Relaxed surfaces of Hf2Sb (I4/mmm)

Miller indices refer to the conventional cell with roughly a = 4.1 Å, c = 15.4 Å. A slab's termination, or an adsorbate's site, needn't be the most stable one. Unless it was free, the lattice is the bulk crystal's, which may come from another functional.

A (116) slab (24 Hf and 12 Sb atoms), relaxed in r2SCAN:
36
Lattice="5.8243 0 0 0 11.6758 0 0 0 26.747" pbc="T T F"
Sb 2.912 3.892 7.606
Hf 0 3.687 7.894
Hf 1.441 6.385 8.636
Hf 4.383 6.385 8.636
Sb 0 8.944 9.036
Hf 2.912 1.549 9.584
Sb 0 1.43 9.714
Hf 2.912 8.928 9.858
Hf 1.462 4.05 10.428
Hf 4.363 4.05 10.428
Sb 2.912 6.489 11.238
Hf 0 7.035 11.393
Hf 0 10.613 11.419
Sb 2.912 11.092 11.713
Hf 1.456 1.9 12.405
Hf 4.368 1.9 12.405
Sb 0 4.452 13.026
Hf 2.912 8.573 13.204
Hf 2.912 4.665 13.543
Sb 0 8.785 13.721
Hf 1.456 11.337 14.342
Hf 4.368 11.337 14.342
Sb 2.912 2.145 15.034
Hf 0 2.625 15.328
Hf 0 6.203 15.354
Sb 2.912 6.749 15.509
Hf 1.462 9.188 16.319
Hf 4.363 9.188 16.319
Hf 2.912 4.31 16.889
Sb 0 0.132 17.033
Hf 2.912 0.012 17.163
Sb 0 4.294 17.711
Hf 1.441 6.852 18.111
Hf 4.383 6.852 18.111
Hf 0 9.55 18.853
Sb 2.912 9.345 19.141

A (100) slab (20 Hf and 10 Sb atoms), relaxed in r2SCAN:
30
Lattice="4.1184 0 0 0 15.4919 0 0 0 23.2368" pbc="T T F"
Hf 0 0 7.384
Sb 2.059 5.552 7.402
Sb 2.059 9.94 7.402
Hf 0 7.746 7.491
Hf 2.059 2.608 7.688
Hf 2.059 12.884 7.688
Hf 2.059 0 9.508
Hf 0 5.059 9.507
Hf 2.059 7.746 9.532
Hf 0 10.433 9.507
Sb 0 2.149 9.597
Sb 0 13.343 9.597
Hf 0 0 11.618
Hf 2.059 2.672 11.618
Sb 2.059 5.575 11.618
Hf 0 7.746 11.618
Sb 2.059 9.917 11.618
Hf 2.059 12.82 11.618
Sb 0 2.149 13.64
Sb 0 13.343 13.64
Hf 2.059 0 13.729
Hf 0 5.059 13.73
Hf 2.059 7.746 13.705
Hf 0 10.433 13.73
Hf 2.059 2.608 15.549
Hf 2.059 12.884 15.549
Hf 0 7.746 15.746
Sb 2.059 5.552 15.835
Sb 2.059 9.94 15.835
Hf 0 0 15.853

A (114) slab (20 Hf and 10 Sb atoms), relaxed in r2SCAN:
30
Lattice="5.8243 0 0 2.9121 9.6913 0 0 0 25.2108" pbc="T T F"
Sb 2.912 4.563 7.567
Hf 5.824 4.46 7.779
Sb 2.912 0.13 7.919
Hf 4.387 7.223 8.045
Hf 7.261 7.223 8.045
Hf 5.824 0.263 8.682
Hf 2.912 2.355 9.808
Sb 5.824 2.743 10.097
Hf 4.362 5.321 10.274
Hf 7.287 5.321 10.274
Sb 2.912 7.873 10.554
Hf 5.824 8.411 10.617
Hf 5.824 0.628 12.058
Sb 2.912 0.944 12.461
Hf 1.456 3.566 12.605
Hf 4.368 3.566 12.605
Sb 5.824 6.187 12.75
Hf 2.912 6.503 13.153
Hf 5.824 8.412 14.594
Sb 2.912 8.95 14.657
Hf 1.45 1.81 14.937
Hf 4.374 1.81 14.937
Sb 2.912 4.388 15.114
Hf 5.824 4.777 15.403
Hf 2.912 6.869 16.529
Hf 4.387 9.6 17.166
Hf 7.261 9.6 17.166
Sb 5.824 7.001 17.292
Hf 2.912 2.672 17.432
Sb 5.824 2.568 17.644

A (101) slab (16 Hf and 8 Sb atoms), relaxed in r2SCAN with the first 10 atoms held:
24
Lattice="4.1184 0 0 -2.0592 8.015 0 0 0 30.178" pbc="T T F"
Hf 0 5.899 12.038
Sb 2.059 7.996 12.595
Hf 0 2.774 13.338
Hf 2.059 5.37 14.028
Hf 0 7.965 14.718
Sb 2.059 2.744 15.46
Hf 0 4.841 16.018
Sb 2.059 6.938 16.575
Hf 0 1.716 17.318
Hf 2.059 4.312 18.008
Sb 2.059 4.847 7.516
Hf 0 6.905 8.034
Sb 0 1.018 8.493
Hf 0 3.806 9.376
Hf 2.059 6.439 10.069
Hf 2.059 0.978 10.693
Sb 2.059 3.781 11.47
Hf 0 6.762 18.852
Sb 2.059 1.681 19.268
Hf 0 3.577 20.183
Sb 2.059 5.553 20.766
Hf 0 0.536 20.9
Hf 2.059 2.282 22.141
Hf 0 7.03 22.201

A (314) slab (36 Hf and 18 Sb atoms), relaxed in r2SCAN:
54
Lattice="8.2753 0 0 2.0496 12.8612 0 0 0 25.353" pbc="T T F"
Sb 6.332 5.693 7.616
Hf 8.082 0.465 7.797
Sb 3.065 8.879 7.818
Hf 6.206 12.382 7.984
Hf 8.769 7.304 8.119
Hf 2.52 2.014 8.316
Sb 5.446 1.957 8.555
Hf 7.998 3.386 8.674
Hf 5.778 8.277 8.844
Hf 8.835 10.084 8.812
Sb 2.169 4.974 8.933
Hf 3.585 11.356 9.361
Hf 4.812 4.479 9.928
Sb 6.28 10.777 10.237
Hf 8.729 12.526 10.197
Hf 7.807 5.816 10.28
Sb 0.931 1.167 10.413
Hf 2.493 7.537 10.49
Hf 3.793 0.768 11.016
Hf 6.737 2.342 11.353
Sb 5.218 7.051 11.392
Hf 7.813 8.565 11.36
Hf 1.497 3.74 11.632
Sb 1.991 10.227 11.557
Hf 4.725 9.803 12.414
Sb 4.18 3.301 12.565
Hf 6.738 4.861 12.677
Hf 7.763 11.291 12.677
Sb 9.296 6.42 12.788
Hf 2.526 12.78 12.939
Hf 3.704 5.982 13.721
Sb 5.26 12.356 13.796
Hf 5.663 1.156 13.993
Sb 8.258 2.671 13.961
Hf 6.739 7.38 14
Hf 9.683 8.953 14.337
Hf 2.708 2.184 14.863
Sb 4.27 8.555 14.94
Hf 5.669 3.905 15.073
Sb 9.246 11.805 15.116
Hf 6.796 10.056 15.156
Hf 8.664 5.243 15.425
Hf 3.666 11.227 15.992
Sb 3.032 4.748 16.42
Hf 7.698 1.444 16.509
Hf 6.691 12.499 16.541
Hf 5.478 6.335 16.679
Sb 8.03 7.764 16.798
Hf 2.681 7.708 17.037
Hf 4.707 2.418 17.234
Hf 9.32 10.201 17.369
Sb 2.136 0.843 17.535
Hf 5.394 9.257 17.556
Sb 7.144 4.029 17.737

A (312) slab (32 Hf and 16 Sb atoms), relaxed in r2SCAN with the first 20 atoms held:
48
Lattice="8.2753 0 0 4.176 12.3616 0 0 0 24.555" pbc="T T F"
Hf 6.738 2.92 10.351
Hf 4.688 9.101 10.351
Hf 2.687 6.379 10.548
Sb 5.219 0.359 10.633
Sb 1.006 1.706 11.353
Hf 7.715 8.047 11.438
Hf 5.713 5.325 11.635
Hf 11.939 11.506 11.635
Hf 3.712 2.603 11.832
Sb 10.42 8.944 11.918
Sb 6.207 10.291 12.637
Hf 8.74 4.27 12.723
Hf 6.738 1.548 12.92
Hf 4.688 7.729 12.92
Hf 8.913 11.188 13.117
Sb 3.17 5.167 13.202
Sb 7.232 6.514 13.922
Hf 1.489 0.494 14.007
Hf 5.713 3.953 14.204
Hf 3.664 10.134 14.204
Sb 1.896 0.841 7.417
Hf 7.065 4.204 7.848
Sb 3.241 7.979 7.929
Hf 8.853 6.866 7.991
Hf 4.742 10.559 7.976
Hf 4.508 1.621 8.285
Sb 7.36 9.312 8.676
Hf 7.662 0.679 8.921
Hf 5.841 6.801 8.904
Hf 1.49 3.333 9.014
Sb 4.234 4.288 9.171
Hf 10.079 10.18 9.318
Hf 6.692 11.87 10.095
Sb 8.218 5.464 10.234
Sb 4.233 1.409 14.321
Hf 9.936 7.365 14.46
Hf 6.548 9.054 15.237
Sb 8.217 2.585 15.385
Hf 2.686 3.54 15.541
Hf 4.789 6.194 15.634
Hf 6.61 0.072 15.651
Sb 9.267 9.923 15.879
Hf 7.943 5.252 16.27
Hf 3.599 0.008 16.564
Hf 3.61 8.676 16.579
Sb 5.111 11.256 16.626
Hf 5.387 2.669 16.707
Sb 2.28 6.032 17.138

A (316) slab (36 Hf and 18 Sb atoms), relaxed in r2SCAN:
54
Lattice="10.1194 0 0 -3.415 11.1653 0 0 0 25.3719" pbc="T T F"
Sb -0.777 8.114 7.597
Hf 8.937 2.705 8.184
Sb 5.203 9.54 8.197
Hf 4.711 6.81 8.288
Hf 2.063 8.796 8.354
Sb 6.761 4.943 8.671
Hf -0.377 10.757 8.741
Hf 1.72 2.864 8.937
Hf 6.526 0.214 9.031
Hf -0.464 5.465 8.966
Sb 2.365 5.865 9.47
Hf 7.135 7.802 9.735
Sb 4.317 2.031 9.82
Hf 9.815 0.431 9.89
Hf 7.164 2.571 10.438
Hf 0.334 7.895 10.398
Hf 3.801 8.367 10.748
Sb -0.156 3.13 10.929
Hf 4.696 4.836 10.936
Sb -1.645 10.078 11.188
Hf 1.315 10.565 11.343
Hf 7.95 5.141 11.514
Sb 4.19 11.149 11.863
Hf 2.244 1.752 11.955
Hf 1.223 5.304 12.135
Sb 5.889 7.119 12.372
Hf 5.51 2.008 12.686
Hf -1.257 7.591 12.686
Sb 1.717 8.063 13
Hf 6.383 9.878 13.237
Hf 8.777 2.265 13.417
Sb 3.415 4.033 13.509
Hf -0.345 10.04 13.858
Hf 6.29 4.617 14.029
Sb -0.869 5.104 14.184
Sb 1.057 0.887 14.443
Hf 2.909 10.345 14.435
Hf 3.804 6.815 14.624
Hf 3.857 1.446 14.934
Hf 7.272 7.287 14.974
Hf 1.205 3.585 15.482
Sb 6.703 1.985 15.552
Hf 0.47 7.38 15.637
Sb 5.24 9.317 15.902
Hf 4.494 3.802 16.341
Hf 9.3 1.153 16.435
Hf -2.051 9.717 16.406
Hf 7.982 4.424 16.631
Sb 0.844 10.239 16.701
Hf 5.542 6.386 17.018
Hf 2.894 8.372 17.084
Hf 2.084 1.311 17.188
Sb 2.402 5.642 17.174
Sb -1.737 7.068 17.775

A (301) slab (64 Hf and 32 Sb atoms), relaxed in r2SCAN with the first 34 atoms held:
96
Lattice="8.2368 0 0 -2.0592 23.3289 0 0 0 25.9395" pbc="T T F"
Hf 2.059 17.925 11.156
Hf 6.178 17.925 11.156
Sb 2.059 20.804 11.411
Sb 6.178 20.804 11.411
Hf 0 22.965 11.602
Hf 4.118 22.965 11.602
Sb 0 1.798 11.794
Sb 4.118 1.798 11.794
Hf 0 4.677 12.049
Hf 4.118 4.677 12.049
Hf 2.059 7.352 12.286
Hf 6.178 7.352 12.286
Hf 0 10.027 12.523
Hf 4.118 10.027 12.523
Sb 0 12.906 12.778
Sb 4.118 12.906 12.778
Hf 2.059 15.068 12.97
Hf 6.178 15.068 12.97
Sb 0 17.229 13.161
Sb 4.118 17.229 13.161
Hf 0 20.108 13.416
Hf 4.118 20.108 13.416
Hf 2.059 22.784 13.653
Hf 6.178 22.784 13.653
Hf 2.059 2.13 13.891
Hf 6.178 2.13 13.891
Sb 2.059 5.009 14.146
Sb 6.178 5.009 14.146
Hf 0 7.17 14.337
Hf 4.118 7.17 14.337
Sb 2.059 9.332 14.529
Sb 6.178 9.332 14.529
Hf 2.059 12.211 14.784
Hf 6.178 12.211 14.784
Sb 0.004 2.199 7.691
Sb 4.118 2.212 7.699
Hf 6.175 0.072 8.082
Hf 6.217 7.747 8.079
Hf 2.018 7.761 8.089
Hf -0.016 5.07 8.174
Hf 4.134 5.093 8.155
Hf 0.018 10.34 8.64
Hf 4.1 10.285 8.604
Sb 4.117 13.238 8.588
Sb 0.001 13.28 8.568
Hf 2.112 15.425 8.868
Hf 6.124 15.423 8.862
Sb 0 17.548 8.982
Sb 4.119 17.658 8.995
Hf 4.119 20.609 9.44
Hf -1.739 23.119 9.425
Hf 1.733 23.123 9.421
Hf -0.001 20.363 9.532
Hf 2.055 2.559 9.759
Hf 6.182 2.539 9.852
Sb 2.063 5.418 10.085
Sb 6.173 5.41 10.102
Hf -0.003 7.546 10.205
Hf 4.121 7.553 10.169
Sb 2.064 9.675 10.482
Sb 6.173 9.683 10.462
Hf 2.045 12.577 10.627
Hf 6.192 12.583 10.628
Hf -0.002 15.244 10.892
Hf 4.121 15.254 10.905
Hf 0.002 14.892 15.048
Hf 4.116 14.881 15.035
Hf 2.045 17.553 15.312
Hf 6.192 17.559 15.312
Sb 2.064 20.453 15.477
Sb 6.173 20.461 15.457
Hf 0.003 22.59 15.735
Sb 4.123 1.397 15.837
Hf 4.115 22.582 15.77
Sb -0.004 1.389 15.854
Hf 4.114 4.268 16.088
Hf 0.005 4.248 16.18
Hf 0.001 9.773 16.408
Hf 1.739 7.016 16.514
Hf 6.504 7.013 16.519
Hf 4.118 9.526 16.499
Sb 4.118 12.478 16.945
Sb 0 12.588 16.957
Hf 2.113 14.713 17.078
Hf 6.125 14.711 17.072
Hf -0.018 19.796 17.299
Hf 4.137 19.851 17.335
Sb -0.001 16.856 17.371
Sb 4.12 16.897 17.351
Hf 2.075 1.737 17.766
Hf 6.162 1.714 17.784
Hf 4.121 6.735 17.858
Hf 2.02 22.388 17.86
Hf 6.219 22.374 17.851
Sb 2.056 4.608 18.248
Sb 6.178 4.595 18.241

A (301) slab (32 Hf and 16 Sb atoms), relaxed in r2SCAN with the first 18 atoms held:
48
Lattice="4.1184 0 0 -2.0592 23.3289 0 0 0 25.6844" pbc="T T F"
Hf 0 4.677 10.873
Hf 2.059 7.352 11.11
Hf 0 10.027 11.347
Sb 0 12.906 11.602
Hf 2.059 15.068 11.794
Sb 0 17.229 11.985
Hf 0 20.108 12.241
Hf 2.059 22.784 12.478
Hf 2.059 2.13 12.715
Sb 2.059 5.009 12.97
Hf 0 7.17 13.161
Sb 2.059 9.332 13.353
Hf 2.059 12.211 13.608
Hf 0 14.886 13.845
Hf 2.059 17.561 14.082
Sb 2.059 20.44 14.337
Hf 0 22.602 14.529
Sb 0 1.434 14.72
Sb 0 13.325 7.5
Hf 2.059 15.459 7.677
Sb 0 17.653 7.799
Hf 0 20.567 8.329
Hf 2.059 23.173 8.254
Hf 2.059 2.394 8.788
Sb 2.059 5.348 8.808
Hf 0 7.519 9.077
Sb 2.059 9.692 9.18
Hf 2.059 12.598 9.516
Hf 0 15.298 9.757
Hf 2.059 17.946 9.974
Sb 2.059 20.827 10.276
Hf 0 22.971 10.373
Sb 0 1.778 10.653
Hf 0 4.316 15.021
Hf 2.059 6.964 15.237
Hf 0 9.623 15.518
Sb 0 12.521 15.626
Hf 2.059 14.668 15.949
Sb 0 16.79 16.101
Hf 0 19.796 16.235
Hf 2.059 1.657 16.664
Hf 2.059 22.407 16.68
Sb 2.059 4.578 17.166
Hf 0 6.768 17.278
Hf 2.059 11.869 17.487
Sb 2.059 8.924 17.561
Hf 2.059 18.032 17.587
Hf 0 14.239 18.012

A (211) slab (24 Hf and 12 Sb atoms), relaxed in r2SCAN with the first 14 atoms held:
36
Lattice="8.2753 0 0 -3.0744 8.6807 0 0 0 25.6565" pbc="T T F"
Hf 2.687 6.813 10.841
Hf 6.738 3.363 11.158
Hf -0.561 8.594 11.475
Sb 5.219 0.872 11.816
Hf 5.713 5.931 12.072
Sb 1.006 2.31 12.328
Hf 3.712 3.269 12.67
Hf 4.688 8.499 12.987
Hf 0.464 5.049 13.304
Sb 3.17 6.007 13.645
Hf 6.738 2.386 13.901
Sb -1.043 7.446 14.157
Hf 1.662 8.404 14.499
Hf 5.713 4.954 14.816
Hf -0.538 1.807 7.861
Sb 3.23 7.96 8.044
Hf 0.532 7.054 8.247
Hf -1.334 4.463 8.398
Sb 2.159 0.85 8.572
Hf 4.898 1.707 9.122
Hf -2.441 6.999 9.194
Hf 1.414 3.512 9.719
Sb 4.202 4.473 9.809
Hf 7.828 0.716 10.328
Sb -0.045 5.849 10.646
Hf 1.486 1.512 15.195
Sb 4.221 2.471 15.309
Hf 4.659 7.452 15.866
Sb -0.068 3.863 16.191
Hf 2.694 4.791 16.211
Hf 6.643 1.356 16.753
Hf -0.542 6.691 16.76
Sb 2.133 7.489 17.421
Hf 5.39 3.986 17.491
Hf 3.612 1.274 17.691
Sb 0.969 0.207 17.907
